Relaxed structures: amorphous Co36Fe36B20Ga8

A learned potential made each cell by melting and quenching, and DFT then relaxed it at 0 K.

A cell of the glass, with its volume free (20 B, 36 Co, 36 Fe and 8 Ga atoms), relaxed in r2SCAN:
100
Lattice="10.1401 0 0 0 10.1401 0 0 0 10.1401" pbc="T T T"
Co 6.436 8.888 0.02
Ga 1.326 6.15 0.102
Co 0.906 8.531 0.156
Co 9.528 4.537 0.439
Fe 8.704 8.774 0.514
Co 7.258 6.489 0.734
B 0.999 2.456 0.861
Co 0.02 0.517 1.01
Fe 3.314 2.361 1.21
Ga 3.387 5.171 1.189
Fe 4.888 10.109 1.239
Fe 4.453 7.417 1.262
Ga 6.363 1.971 1.392
Fe 2.391 9.943 1.482
Fe 9.011 2.417 1.655
Fe 9.55 6.744 1.703
Co 5.359 3.973 1.827
Fe 1.289 4.235 1.904
Fe 7.667 0.157 2.059
Fe 7.826 4.505 2.199
B 0.258 8.787 2.16
Fe 6.484 8.324 2.407
Fe 1.823 7.277 2.536
Ga 5.892 6.021 2.731
B 8.657 8.413 2.737
Co 1.275 1.907 2.799
Co 3.567 1.149 3.327
B 5.009 2.531 3.292
Fe 3.287 3.698 3.3
Ga 3.999 8.754 3.277
Fe 9.568 0.246 3.372
Fe 9.895 5.08 3.418
Co 3.678 6.098 3.515
Fe 5.844 0.432 3.643
Co 6.982 2.697 3.587
Co 7.934 6.576 3.743
Fe 1.656 9.748 3.767
Co 9.243 2.831 3.924
B 1.12 3.499 4.005
Co 0.022 7.846 4.153
B 7.989 4.573 4.364
Co 7.831 8.893 4.549
Fe 5.564 4.314 4.602
Fe 1.662 5.452 4.827
Fe 5.65 7.329 4.948
Co 2.5 7.908 5.037
Co 7.763 1.007 5.139
Co 0.504 1.375 5.151
B 3.604 4.687 5.227
Co 2.58 2.68 5.252
Co 5.286 2.013 5.437
B 3.755 6.472 5.465
B 9.328 9.877 5.485
Ga 3.374 0.302 5.613
Co 9.41 5.901 5.613
B 7.859 7.26 5.68
Fe 7.774 3.191 5.947
Co 0.299 3.694 5.909
Co 7.048 5.473 6.039
B 0.879 7.207 6.016
Ga 5.909 9.634 6.048
Fe 1.101 9.588 6.291
B 4.31 3.604 6.386
B 2.479 6.494 6.736
Co 9.341 8.21 6.703
Co 2.462 4.285 7.03
Fe 4.82 5.686 6.999
Fe 3.944 8.112 7.026
Fe 9.15 1.502 7.094
B 8.433 6.407 7.322
Co 6.666 7.681 7.284
Co 1.411 1.898 7.356
Fe 6.507 1.393 7.48
Fe 3.806 1.929 7.609
Fe 6.057 3.666 7.566
Fe 0.666 5.718 7.58
Co 8.844 4.342 7.828
B 0.643 3.679 7.911
Co 2.66 10.001 7.968
Fe 1.452 7.897 8.064
Fe 7.795 9.598 8.118
B 4.055 3.975 8.223
B 7.874 2.647 8.287
Co 5.152 9.909 8.541
Co 0.063 0.033 8.6
Fe 7.007 5.67 8.641
Co 3.082 6.014 8.695
B 9.494 8.37 8.739
Ga 5.132 7.188 9.07
B 7.729 7.67 9.052
Fe 9.811 2.463 9.314
Co 9.32 6.523 9.261
Fe 2.145 3.641 9.438
Co 5.069 2.282 9.568
B 3.745 0.687 9.749
Co 1.837 1.186 9.695
Co 5.084 4.804 9.692
Co 7.897 1.1 9.764
Fe 3.289 8.648 9.754
Fe 7.312 3.655 9.973

A cell of the glass, with its volume free (20 B, 36 Co, 36 Fe and 8 Ga atoms), relaxed in r2SCAN:
100
Lattice="10.1295 0 0 0 10.1295 0 0 0 10.1295" pbc="T T T"
Co 2.845 6.602 0.138
Fe 7.291 3.477 0.314
B 0.532 4.166 0.702
Co 7.846 6.371 0.73
Fe 6.639 8.782 0.691
Fe 0.697 0.428 0.795
Fe 5.23 6.807 0.814
Fe 1.569 8.413 0.76
Fe 0.192 6.302 0.945
Fe 7.906 0.736 1.149
Fe 9.554 2.473 1.075
Co 2.034 2.839 1.127
Fe 3.294 0.675 1.201
B 8.948 4.514 1.295
Fe 4.046 4.717 1.331
B 1.94 4.949 1.373
Fe 5.645 2.574 1.845
Co 6.339 4.965 2.022
Fe 9.04 8.38 2.086
Co 5.421 0.076 2.247
Ga 3.754 8.402 2.277
Co 2.269 6.472 2.596
Co 0.403 4.559 2.724
Co 8.025 3.162 2.817
Co 9.501 0.697 2.888
Fe 6.466 7.373 2.908
B 6.937 1.406 3.039
Co 1.751 1.489 2.982
Ga 8.462 5.876 2.977
Co 2.813 3.913 3.12
Fe 1.302 9.233 3.067
B 4.99 4.058 3.254
Fe 7.47 9.566 3.379
Fe 4.021 1.972 3.541
Co 4.456 6.085 3.479
Co 0.297 7.149 3.696
Ga 0.041 2.673 4.049
B 9.42 9.107 4.071
Co 6.109 2.74 4.434
Co 3.116 10.074 4.413
Co 6.675 5.052 4.594
Co 4.752 8.365 4.555
Fe 8.147 1.53 4.789
Fe 1.811 5.168 4.809
B 6.714 8.5 4.803
Ga 5.625 0.384 4.918
Ga 2.476 7.638 4.954
Co 4.187 4.234 5.1
Ga 9.265 4.727 5.113
B 6.153 6.893 5.062
Fe 8.315 7.214 5.109
Co 0.413 0.402 5.155
Fe 2.144 2.659 5.251
B 10.112 8.497 5.535
Fe 8.221 9.567 5.9
Co 4.443 6.396 5.952
Co 0.411 6.586 6.118
B 5.833 3.84 6.166
Fe 4.412 2.139 6.298
Co 7.742 3.295 6.445
B 2.695 4.251 6.511
Ga 2.274 0.65 6.613
Fe 10.104 2.403 6.669
Fe 6.366 8.208 6.771
B 8.307 1.25 6.886
Co 1.432 8.59 6.993
Fe 3.916 8.874 7.023
Co 6.444 5.593 7.066
Co 6.334 0.804 7.162
Co 0.848 4.49 7.22
Fe 8.715 5.623 7.345
Fe 2.583 6.315 7.367
Fe 9.157 8.028 7.506
Fe 4.291 4.503 7.631
Co 2.51 2.659 7.783
Fe 10.002 0.267 7.872
Co 5.936 2.972 8.081
B 7.526 4.142 8.333
Co 4.22 0.928 8.399
Co 4.664 7.067 8.417
B 5.642 9.281 8.455
Fe 7.697 9.812 8.609
Co 8.252 2.168 8.654
Co 0.737 6.748 8.761
B 2.481 8.063 8.813
Co 2.157 0.026 8.95
Fe 7.024 7.305 8.868
B 0.774 8.766 8.904
Co 0.571 2.422 9.147
B 8.963 6.633 9.226
Fe 9.346 4.539 9.319
Fe 2.062 4.503 9.351
B 4.048 5.317 9.433
Co 6.012 5.118 9.459
B 2.569 1.849 9.631
B 9.241 0.813 9.728
Fe 4.286 3.046 9.811
Co 9.209 8.566 9.925
Fe 4.16 8.94 9.911
Ga 5.94 1.1 9.951

A cell of the glass, with its volume free (20 B, 36 Co, 36 Fe and 8 Ga atoms), relaxed in r2SCAN:
100
Lattice="10.1355 0 0 0 10.1355 0 0 0 10.1355" pbc="T T T"
Fe 2.73 4.519 0.16
Co 1.157 2.653 0.338
Co 7.486 4.208 0.319
Fe 9.794 5.167 0.312
Fe 5.521 8.285 0.43
Co 1.006 7.91 0.59
Fe 5.955 2.261 0.688
Ga 5.289 5.74 0.748
Co 3.342 6.984 0.664
Fe 9.602 1 0.766
Fe 3.52 1.724 0.81
B 9.343 3.188 0.916
Fe 8.694 8.803 0.929
Co 7.503 6.604 1.13
B 4.345 3.597 1.315
B 7.904 2.411 1.372
B 0.854 9.649 1.436
Co 5.192 0.194 1.691
Co 2.971 9.15 1.774
B 2.628 3.263 1.926
Ga 1.501 5.988 1.877
Co 7.606 0.476 2.17
Co 0.686 3.873 2.246
Co 9.438 7.059 2.305
Fe 1.646 1.336 2.387
Co 6.013 4.468 2.482
Co 8.482 4.44 2.555
Fe 3.645 5.011 2.734
Fe 5.201 7.229 2.676
B 3.15 7.309 2.661
Co 9.351 2.145 2.93
B 3.568 0.462 3.037
Co 7.462 8.491 2.985
Co 6.65 2.31 3.059
Co 4.156 2.412 3.068
Fe 9.752 9.672 3.1
Co 1.348 7.912 3.311
Co 7.501 6.22 3.718
B 1.935 9.874 3.662
Fe 5.585 0.168 3.976
Fe 0.127 5.523 3.988
Fe 1.841 3.284 4.071
B 5.247 3.667 4.143
Fe 3.637 8.761 4.239
Fe 3.041 6.442 4.549
Fe 0.553 1.106 4.658
Fe 7.206 3.99 4.689
Co 5.253 5.583 4.656
Ga 7.881 1.306 4.807
Co 9.292 7.693 4.761
Ga 6.02 8.019 4.805
Co 3.063 1.13 4.961
Fe 9.621 3.237 5.149
B 1.132 7.004 5.131
B 9.322 9.667 5.143
Co 3.68 3.747 5.307
Fe 5.489 2.064 5.491
Fe 1.191 9.031 5.533
B 6.819 6.073 5.731
Co 8.701 5.402 5.784
Fe 1.652 5.07 5.98
Co 7.482 9.371 6.026
B 3.838 5.561 6.263
Fe 4.724 9.768 6.394
Fe 1.48 2.595 6.563
Fe 9.376 0.891 6.736
B 3.617 2.212 6.656
Co 5.134 7.179 6.727
Fe 2.713 7.48 6.701
B 9.433 8.778 6.677
B 10.085 4.4 6.837
Co 7.659 3.043 6.883
Fe 0.092 6.741 6.936
Fe 5.768 4.7 6.963
Fe 7.763 7.298 7.151
Ga 2.38 0.208 7.267
B 9.646 2.839 7.468
Fe 6.839 0.817 7.56
Co 3.22 4.16 7.662
Co 5.246 2.456 7.775
Co 0.861 8.689 8.139
Co 6.047 8.731 8.24
Fe 8.623 4.925 8.256
Fe 8.632 9.516 8.52
Fe 0.503 1.327 8.628
B 6.771 3.786 8.637
Co 0.911 3.986 8.553
Ga 4.199 6.15 8.611
Co 2.89 2.18 8.723
Co 6.679 6.119 8.922
Ga 1.548 6.371 8.947
Fe 3.325 8.447 8.901
Ga 4.731 0.426 9.189
Fe 8.368 2.269 9.164
Co 9.205 7.117 9.257
Co 4.937 3.942 9.48
B 7.435 8.005 9.529
B 0.132 9.49 9.816
Fe 2.08 0.11 9.964
Co 7.071 0.17 10.067

A cell of the glass, with its volume free (20 B, 36 Co, 36 Fe and 8 Ga atoms), relaxed in r2SCAN:
100
Lattice="10.135 0 0 0 10.135 0 0 0 10.135" pbc="T T T"
Fe 9.053 1.668 0.079
Fe 8.218 7.19 0.128
B 4.159 1.528 0.304
Co 0.247 3.749 0.442
Fe 5.698 7.862 0.43
Fe 5.476 3.221 0.501
Co 0.561 7.591 0.6
Ga 3.084 7.721 0.61
Fe 6.49 5.486 0.911
Co 7.76 9.36 0.942
Co 5.305 10.124 0.925
Fe 2.886 3.145 1.005
Fe 1.698 5.528 1.09
Co 0.61 9.935 1.227
Fe 2.988 0.03 1.328
Co 7.946 3.646 1.277
Fe 7.037 1.422 1.406
Co 9.062 5.766 1.596
B 8.992 0.519 2.044
B 5.047 6.447 2.012
Ga 0.831 2.03 2.087
Co 4.599 1.976 2.352
Co 4.488 4.523 2.404
B 6.355 3.102 2.522
Ga 9.358 8.213 2.468
Fe 6.919 7.461 2.578
Co 4.458 8.291 2.588
B 6.237 9.5 2.598
Co 1.942 4.209 2.945
Fe 9.761 4.156 2.999
Fe 3.11 6.332 3.041
Fe 1.8 8.532 3.042
Co 8.497 2.197 3.101
Co 0.716 6.444 3.125
B 4.633 0.131 3.158
Fe 7.238 4.901 3.244
Co 2.533 0.773 3.492
Co 7.983 9.759 3.632
Fe 0.194 0.268 3.903
Fe 6.333 1.332 3.924
B 9.061 5.936 3.857
Co 5.253 6.33 4.138
B 3.612 9.28 4.189
Ga 3.203 2.918 4.317
Co 5.509 3.508 4.308
Co 0.616 2.637 4.499
Co 5.772 8.974 4.618
B 1.854 7.045 4.7
Fe 7.475 6.752 4.804
Fe 9.908 7.813 4.916
Fe 8.471 4.192 5.21
Fe 0.718 5.097 5.245
Co 3.15 5.233 5.236
Co 8.486 1.8 5.347
Fe 4.26 0.868 5.353
B 1.966 1.279 5.367
Co 3.739 7.683 5.423
Co 1.967 9.38 5.419
B 9.007 9.956 5.459
B 7.166 0.18 5.552
Ga 6.027 4.92 6.099
Co 7.848 8.535 6.149
B 9.921 3.184 6.332
Fe 6.385 2.087 6.387
Fe 0.287 1.149 6.465
Fe 4.245 3.14 6.503
Co 1.879 3.248 6.599
Co 5.767 7.347 6.573
Fe 1.753 7.14 6.73
Ga 8.223 6.125 6.997
Ga 0.165 9.032 7.069
Co 5.846 9.835 7.067
B 1.955 5.159 7.159
B 2.844 8.99 7.187
Co 2.646 0.907 7.304
B 4.676 1.299 7.432
Co 8.227 0.495 7.563
Fe 3.95 5.346 7.559
Fe 8.234 2.912 7.752
Fe 0.025 4.834 7.788
Co 3.85 7.616 8.214
Fe 0.366 2.448 8.388
Co 5.994 3.9 8.403
Fe 9.845 7.184 8.439
Co 7.55 8.363 8.431
B 5.571 8.431 8.46
Ga 6.098 6.233 8.734
Fe 3.802 2.684 8.77
Co 6.061 1.436 8.984
Co 1.897 6.397 8.982
Co 1.786 8.989 9.013
Fe 4.052 9.994 8.974
Co 2.082 4.092 9.057
Fe 8.286 4.832 9.354
Fe 9.569 9.565 9.356
B 6.47 9.701 9.408
B 7.33 2.868 9.676
Fe 1.843 1.27 9.794
B 0.017 5.713 9.898
Fe 4.079 5.239 10.063
